Relaxed surfaces of La2Ti3O9 (Cm)

Miller indices refer to the conventional cell with roughly a = 17.3 Å, b = 7.8 Å, c = 10.9 Å, beta = 108.4°. A slab's termination, or an adsorbate's site, needn't be the most stable one. Unless it was free, the lattice is the bulk crystal's, which may come from another functional.

A (20-1) slab (16 La, 72 O and 24 Ti atoms), relaxed in r2SCAN with the first 48 atoms held:
112
Lattice="7.7772 0 0 3.8886 11.6329 0 0 0 29.5398" pbc="T T F"
O 7.777 3.554 11.848
O 2.171 1.943 11.915
O 5.607 1.943 11.915
O 3.889 7.57 11.851
O 7.777 11.589 11.876
Ti 1.863 3.992 12.023
Ti 5.914 3.992 12.023
Ti 5.989 7.777 11.995
Ti 9.566 7.777 11.995
O 5.463 9.714 12.027
O 10.092 9.714 12.027
Ti 5.904 11.551 11.982
Ti 9.65 11.551 11.982
O 5.835 5.84 12.06
O 9.719 5.84 12.06
O 7.777 0.291 12.163
O 3.889 4.038 12.239
O 7.777 7.969 12.155
La 3.889 1.974 13.842
O 2.018 0.145 13.95
O 5.759 0.145 13.95
O 1.848 3.7 13.911
O 5.93 3.7 13.911
La 3.889 5.878 13.918
O 5.526 7.82 13.941
O 10.028 7.82 13.941
La 7.777 1.982 13.975
La 3.889 9.706 13.955
O 3.889 3.755 15.565
O 3.889 11.466 15.688
O 2.087 5.83 15.798
O 5.69 5.83 15.798
Ti 5.881 7.72 15.786
Ti 9.674 7.72 15.786
Ti 2.013 0.032 15.894
Ti 5.764 0.032 15.894
O 1.697 1.955 15.89
O 6.08 1.955 15.89
Ti 1.999 3.926 15.949
Ti 5.778 3.926 15.949
O 7.777 7.662 15.89
O 7.777 3.987 16.04
O 3.889 8.008 15.987
O 5.917 9.726 16.018
O 9.637 9.726 16.018
O 3.889 0.155 16.052
La 7.777 9.624 17.773
La 3.889 9.681 17.775
O 7.777 7.738 7.778
O 5.746 9.672 8.024
O 9.808 9.672 8.024
O 7.777 0.017 8.069
O 3.889 0.077 8.143
O 3.889 3.802 8.052
O 2.057 5.837 8.064
O 5.72 5.837 8.064
O 7.777 3.82 8.17
Ti 1.924 4.005 8.238
Ti 5.853 4.005 8.238
Ti 5.858 11.516 8.216
Ti 9.697 11.516 8.216
O 1.923 1.925 8.326
O 5.854 1.925 8.326
Ti 6.006 7.765 8.265
Ti 9.549 7.765 8.265
O 3.889 7.76 8.395
La 7.777 1.902 9.867
La 3.889 1.958 9.863
La 3.889 9.584 9.945
La 3.889 5.93 9.98
O 5.639 11.564 10.04
O 9.916 11.564 10.04
O 2.166 3.941 10.051
O 5.611 3.941 10.051
O 5.904 7.792 10.061
O 9.651 7.792 10.061
La 7.777 5.772 17.748
O 1.695 0.032 17.84
O 6.082 0.032 17.84
La 7.777 2.006 17.794
O 1.935 3.936 17.819
O 5.842 3.936 17.819
O 5.998 7.761 17.822
O 9.556 7.761 17.822
O 7.777 3.622 19.515
O 5.566 9.706 19.598
O 9.988 9.706 19.598
O 7.777 8.144 19.721
O 7.777 11.293 19.694
Ti 1.999 0.124 19.817
Ti 5.778 0.124 19.817
Ti 2.096 3.932 19.834
Ti 5.681 3.932 19.834
O 6.265 5.86 19.778
O 9.289 5.86 19.778
O 3.889 7.724 19.831
Ti 5.782 7.697 19.768
Ti 9.773 7.697 19.768
O 7.777 0.21 19.905
O 1.982 1.964 19.919
O 5.796 1.964 19.919
O 3.889 4.149 19.99
La 3.889 9.716 21.432
La 7.777 2.16 21.485
La 7.777 9.713 21.534
La 7.777 5.835 21.611
O 1.455 3.983 21.653
O 6.322 3.983 21.653
O 6.043 7.998 21.665
O 9.511 7.998 21.665
O 5.768 11.271 21.673
O 9.787 11.271 21.673

A (20-1) slab (16 La, 72 O and 24 Ti atoms), relaxed in r2SCAN with the first 54 atoms held:
112
Lattice="7.7772 0 0 3.8886 11.6329 0 0 0 29.409" pbc="T T F"
O 2.251 0.051 11.733
O 5.526 0.051 11.733
La 3.889 1.937 11.746
O 1.871 4.008 11.741
O 5.907 4.008 11.741
O 5.736 7.564 11.703
O 9.818 7.564 11.703
La 7.777 9.742 11.71
La 3.889 5.846 11.766
O 7.777 7.619 13.357
O 3.889 3.697 13.48
O 5.976 9.694 13.59
O 9.579 9.694 13.59
Ti 5.785 11.584 13.577
Ti 9.769 11.584 13.577
Ti 1.876 3.896 13.685
Ti 5.901 3.896 13.685
O 2.192 5.819 13.682
O 5.585 5.819 13.682
Ti 5.887 7.79 13.74
Ti 9.667 7.79 13.74
O 3.889 11.526 13.681
O 3.889 0.239 13.778
O 1.86 1.957 13.809
O 5.917 1.957 13.809
O 7.777 4.019 13.844
O 3.889 7.85 13.832
O 1.717 0.004 15.626
O 6.06 0.004 15.626
La 3.889 1.912 15.566
La 7.777 1.855 15.565
O 2.235 3.882 15.624
O 5.542 3.882 15.624
La 3.889 5.877 15.642
O 5.811 7.802 15.611
O 9.744 7.802 15.611
La 3.889 9.638 15.58
O 7.777 3.554 17.385
O 3.889 7.57 17.387
O 7.777 11.589 17.413
O 2.171 1.943 17.452
O 5.607 1.943 17.452
Ti 5.989 7.777 17.531
Ti 9.566 7.777 17.531
Ti 5.904 11.551 17.518
Ti 9.65 11.551 17.518
Ti 1.863 3.992 17.559
Ti 5.914 3.992 17.559
O 5.835 5.84 17.597
O 9.719 5.84 17.597
O 5.463 9.714 17.564
O 10.092 9.714 17.564
O 7.777 0.291 17.699
O 7.777 7.969 17.691
O 2.363 0.032 7.869
O 5.414 0.032 7.869
La 3.889 1.862 7.933
O 2.276 4.028 7.856
O 5.501 4.028 7.856
O 6.112 7.535 7.877
O 9.442 7.535 7.877
La 3.889 5.729 8.013
La 7.777 5.869 8.043
La 7.777 9.771 8.063
O 7.777 3.766 9.544
Ti 1.816 0.006 9.678
Ti 5.962 0.006 9.678
O 7.777 0.193 9.692
Ti 1.868 3.8 9.742
Ti 5.909 3.8 9.742
O 3.889 7.369 9.669
O 5.802 9.677 9.725
O 9.753 9.677 9.725
O 2.355 1.961 9.765
O 5.422 1.961 9.765
O 6.116 5.781 9.796
O 9.439 5.781 9.796
Ti 5.762 7.845 9.781
Ti 9.792 7.845 9.781
O 7.777 11.312 9.851
O 3.889 4.205 9.959
O 7.777 7.923 9.96
La 7.777 5.824 11.763
O 3.889 4.021 17.857
O 2.044 0.076 19.496
O 5.733 0.076 19.496
O 1.744 3.799 19.482
O 6.034 3.799 19.482
O 5.666 7.798 19.485
O 9.889 7.798 19.485
La 3.889 2.004 19.59
La 3.889 5.927 19.619
La 7.777 1.885 19.655
La 3.889 9.656 19.665
O 3.889 3.88 21.119
O 7.777 0.026 21.23
O 1.937 1.97 21.331
O 5.84 1.97 21.331
Ti 1.842 3.974 21.3
Ti 5.935 3.974 21.3
Ti 5.958 7.773 21.277
Ti 9.596 7.773 21.277
Ti 5.931 11.566 21.317
Ti 9.624 11.566 21.317
O 2.05 5.829 21.417
O 5.727 5.829 21.417
O 3.889 7.805 21.363
O 5.764 9.725 21.463
O 9.791 9.725 21.463
O 3.889 0.121 21.602
O 7.777 3.844 21.648
O 7.777 7.758 21.635

A (201) slab (16 La, 72 O and 24 Ti atoms), relaxed in r2SCAN with the first 39 atoms held:
112
Lattice="7.7772 0 0 -3.8886 15.9746 0 0 0 26.9199" pbc="T T F"
O 0 4.906 11.781
Ti 1.876 4.722 11.862
Ti 5.901 4.722 11.862
O -2.087 12.613 11.856
O 2.087 12.613 11.856
O 3.889 4.475 12.004
O 2.235 6.599 12.349
O 5.542 6.599 12.349
La 0 14.528 12.397
Ti -1.863 8.502 12.715
Ti 1.863 8.502 12.715
O 3.889 8.723 12.724
O 2.315 0.496 12.808
O 5.463 0.496 12.808
O 0 8.226 13.097
La 3.889 2.364 13.287
O -1.848 10.262 13.46
O 1.848 10.262 13.46
Ti -1.999 12.293 13.739
Ti 1.999 12.293 13.739
O 0 12.397 13.703
O 1.86 4.368 13.772
O 5.917 4.368 13.772
O 3.889 11.879 13.811
La 3.889 6.061 14.245
O -1.922 14.11 14.184
O 1.922 14.11 14.184
La 0 6.046 14.3
O 0 0.194 14.531
O 2.171 7.897 14.676
O 5.607 7.897 14.676
Ti -2.1 15.966 14.679
Ti 2.1 15.966 14.679
O 0 15.776 14.844
O 2.251 1.889 15.112
O 5.526 1.889 15.112
La 3.889 9.773 15.118
La 0 9.904 15.141
O 3.889 3.918 15.43
O 2.441 4.351 7.647
O 5.266 4.432 7.608
Ti 6.009 5.814 8.348
O -1.886 14.032 8.25
O 1.882 14.036 8.252
Ti 1.75 5.788 8.353
O 2.222 7.591 8.357
O 5.54 7.623 8.377
O -0.012 5.31 8.465
O 0.006 9.36 8.683
La 3.885 15.284 8.831
La -0.002 15.407 8.752
O 1.684 1.278 8.942
O 6.095 1.293 8.94
Ti 1.854 9.347 9.141
Ti -1.746 9.353 9.126
La 0.01 2.918 9.374
La 3.888 3.399 9.352
O 3.834 9.393 9.424
O -2.028 11.224 9.359
O 1.999 11.235 9.371
Ti -1.883 12.999 9.789
Ti 1.878 13.002 9.797
O 3.888 13.213 9.921
O 2.394 5.363 10.004
O 5.384 5.36 9.999
O -0.004 13.263 10.049
La 3.891 7.264 10.501
O 1.736 15.106 10.55
O 3.888 1.213 10.643
O -1.739 15.1 10.552
O 0 0.864 10.942
O -1.802 8.897 10.893
O 1.776 8.874 10.894
Ti 1.9 0.889 10.988
Ti 5.878 0.895 10.989
O 1.848 2.949 11.094
O 5.93 2.949 11.101
La 3.893 11.03 11.262
Ti 1.94 3.587 15.735
Ti 5.841 3.586 15.736
O 0 3.784 15.742
O -1.698 11.755 15.693
O 1.698 11.755 15.692
La 0 13.773 16.003
O 1.667 5.683 16.112
O 6.111 5.684 16.113
O 0.001 7.849 16.341
O -1.917 15.457 16.54
O 1.918 15.458 16.54
O 3.889 7.379 16.639
Ti 2.018 7.402 16.743
Ti 5.758 7.4 16.744
O -1.986 9.462 17.125
O 1.988 9.461 17.123
Ti -1.991 11.444 17.441
Ti 1.989 11.444 17.44
La 3.889 1.519 17.492
O 2.01 3.315 17.513
O 5.769 3.315 17.513
O 3.889 11.418 17.513
O 0.002 10.981 17.82
La 0.002 4.88 17.867
O -1.58 13.161 18.064
O 1.58 13.161 18.063
Ti -2.217 14.96 18.28
Ti 2.217 14.96 18.279
O -1.44 6.99 18.432
O 1.439 6.99 18.431
La 0 8.783 18.634
O 3.889 14.971 18.946
O 2.591 0.249 18.993
O 5.186 0.247 18.994

A (110) slab (16 La, 72 O and 24 Ti atoms), relaxed in r2SCAN with the first 46 atoms held:
112
Lattice="9.4887 0 0 -3.1581 10.5056 0 0 0 29.6045" pbc="T T F"
O 5.519 5.864 12.296
O 7.092 0.679 12.409
La 0.794 6.07 12.415
O 0.056 8.687 12.437
O 1.588 3.71 12.453
O 6.233 3.309 12.628
O 4.607 8.533 12.738
Ti 5.585 10.284 12.838
Ti 7.149 5.004 12.924
O 3.173 6.368 13.535
O -1.443 6.617 13.533
O 4.833 1.276 13.593
O 0.034 1.397 13.582
La 3.964 4.019 13.573
La 2.374 9.381 13.583
O -0.899 4.018 13.841
O -2.522 9.232 13.833
Ti 0.788 3.017 14.058
Ti -0.83 8.455 14.102
O 0.894 7.423 14.545
La 7.115 2.086 14.738
O 2.455 2.342 14.704
O 6.237 5.029 14.741
La 5.539 7.398 14.748
O -0.128 10.054 14.849
O 4.691 10.274 14.755
O 1.409 4.799 14.922
Ti 3.964 1.127 15.39
Ti 2.351 6.53 15.414
O 3.317 8.145 15.584
O 4.843 2.891 15.695
La 0.737 0.21 15.893
O 5.517 0.205 15.884
O 0.116 2.622 15.94
O 3.865 5.367 15.944
La -0.822 5.541 15.913
O -1.6 7.862 15.876
Ti 5.499 4.508 16.563
Ti 3.864 9.766 16.635
O 7.235 3.611 16.83
O 5.625 8.829 16.793
O 2.946 1.23 17.034
La 2.265 3.613 17.05
O 7.927 0.917 17.101
O 1.482 6.318 17.063
O 6.383 6.117 17.2
O 6.116 1.535 7.54
O 4.507 6.977 7.644
O 6.518 9.287 8.481
Ti 7.374 2.15 8.618
O 7.703 3.966 8.694
Ti 5.816 7.635 8.665
La 4.236 1.064 8.835
O 8.895 1.249 8.851
La 2.566 6.829 8.925
O 3.646 3.591 8.965
O 1.735 8.96 9.029
O 7.065 6.361 9.079
Ti 0.707 0.172 9.602
O 0.935 4.627 9.593
Ti -0.811 5.352 9.6
O -0.653 9.878 9.61
O 1.861 1.819 9.797
O 6.158 2.16 10.049
La 5.485 4.553 10.062
O 0.122 7.024 10.096
O 4.702 7.487 10.135
Ti 2.377 3.462 10.305
Ti 0.577 8.873 10.46
O 3.211 5.433 10.894
O 4.669 0.12 11.106
O -3.084 10.262 11.24
O -1.379 4.991 11.288
O 4.006 2.863 11.422
O 2.294 7.847 11.496
Ti 5.473 1.598 11.778
Ti 3.95 7.035 11.775
Ti 8.635 2.52 17.624
Ti 7.063 7.955 17.61
O 0.035 4.361 18.098
O -1.604 9.587 18.194
O 0.773 1.825 18.412
O 4.954 4.199 18.379
O 3.293 9.322 18.368
O -0.937 6.845 18.493
Ti 2.434 0.662 18.784
Ti 0.767 6.061 18.784
O 2.461 5.078 19.333
La 6.959 5.104 19.339
O 7.818 2.754 19.397
O 6.253 7.669 19.376
O 0.795 10.269 19.434
O 3.153 2.431 19.48
O 1.344 7.623 19.781
Ti 2.393 9.259 19.883
Ti 3.893 3.988 20.101
La 0.669 2.959 20.577
O 1.788 0.545 20.666
O 0.137 5.409 20.658
La -1.016 8.55 20.653
Ti 6.965 1.988 20.846
O 4.834 5.718 20.814
O 6.125 0.342 20.87
Ti 5.265 7.504 20.889
O 5.481 3.057 21.009
O 3.539 8.197 21.098
La 2.184 6.24 21.534
La 3.879 0.96 21.642
O 2.738 3.915 21.651
O 8.322 2.253 21.921
O 6.598 7.852 21.971
O 0.64 9.301 21.985

A (111) slab (16 La, 72 O and 24 Ti atoms), relaxed in r2SCAN with the first 44 atoms held:
112
Lattice="9.4887 0 0 0.0291 13.4472 0 0 0 26.77" pbc="T T F"
O 0.933 4.641 11.833
O 4.082 9.086 11.877
Ti 8.773 12.416 11.918
Ti 5.602 1.093 11.975
Ti 2.315 3.245 12.019
La 5.453 4.528 12.021
O 7.052 6.601 11.996
La 8.726 8.958 12.037
Ti 2.357 10.196 12.039
O 7.122 13.408 12.023
Ti 8.686 5.546 12.074
La 2.365 6.766 12.06
La 5.561 11.257 12.08
O 3.969 2.313 12.239
Ti 5.538 7.87 12.151
O 0.665 11 12.216
O 6.505 9.158 13.141
O 1.587 8.764 13.242
O 7.997 4.3 13.312
O 3.188 4.667 13.253
O 4.863 13.298 13.344
O 4.669 6.827 13.447
O 0.063 13.407 13.398
O 0.082 6.584 13.458
O 3.059 11.169 13.512
O 7.879 11.406 13.547
O 6.233 2.089 13.584
O 1.588 2.522 13.645
O 8.812 9.108 14.529
O 5.519 4.44 14.637
Ti 0.788 1.093 14.651
Ti 7.149 3.379 14.723
La 0.767 11.188 14.748
O 5.546 11.188 14.738
La 7.144 13.391 14.744
O 2.455 0.179 14.849
La 3.964 2.2 14.761
La 0.794 4.554 14.846
Ti 4.003 5.707 14.797
Ti 3.993 12.232 14.798
O 2.301 6.577 14.944
Ti 0.724 7.895 14.852
Ti 7.051 9.99 14.884
O 8.59 2.059 14.989
O 1.861 8.7 7.965
O 3.052 4.303 8.101
O 3.64 13.172 8.128
O 1.472 1.304 8.176
O 5.886 2.157 8.247
O 9.303 6.449 8.279
O 4.842 6.927 8.271
La 3.622 2.051 8.835
O 5.605 10.868 8.76
O 8.538 9.014 8.913
O 8.678 2.604 8.968
Ti 0.759 7.907 9.036
Ti 3.958 5.518 9.1
Ti 6.873 3.094 9.307
La 0.825 4.617 9.267
O 5.742 4.647 9.334
La 7.132 6.647 9.306
La 3.763 8.782 9.261
Ti 4.357 12.232 9.326
Ti 7.18 10.084 9.402
Ti 0.39 1.308 9.499
O 2.309 6.579 9.54
O 8.091 4.742 10.423
O 6.346 8.797 10.381
O 9.421 13.2 10.435
O 4.912 0.058 10.505
O 1.558 2.256 10.595
O 1.68 8.991 10.627
O 3.402 11.187 10.572
O 3.347 4.281 10.664
O 7.724 11.018 10.84
O 6.306 2.488 10.93
O 4.649 6.68 10.867
O 9.403 7.037 10.877
O 6.33 8.599 15.782
O 3.103 4.199 15.888
O 1.744 9.114 15.925
O 4.866 0.168 15.99
O 7.985 4.636 16.001
O 0.118 13.151 15.984
O 7.919 11.088 16.18
O 1.352 2.1 16.332
O 6.228 2.55 16.299
O 3.115 11.543 16.347
O 0.084 6.962 16.38
O 4.574 6.365 16.517
Ti 5.544 7.807 17.125
O 7.242 0.124 17.315
La 2.242 0.156 17.449
O 0.85 4.72 17.391
Ti 8.462 5.666 17.398
Ti 5.71 1.241 17.469
Ti 2.286 9.891 17.468
Ti 8.835 12.336 17.457
O 3.866 2.057 17.571
La 2.337 6.72 17.559
O 0.889 11.198 17.624
Ti 2.383 3.422 17.744
O 4.144 8.78 17.712
O 6.862 6.675 17.88
La 8.807 2.299 17.983
La 5.584 4.355 17.957
O 0.081 0.067 18.59
O 7.976 4.446 18.644
O 3.383 4.751 18.596
O 1.696 8.699 18.589
O 6.282 2.205 18.856
O 1.475 2.431 18.891
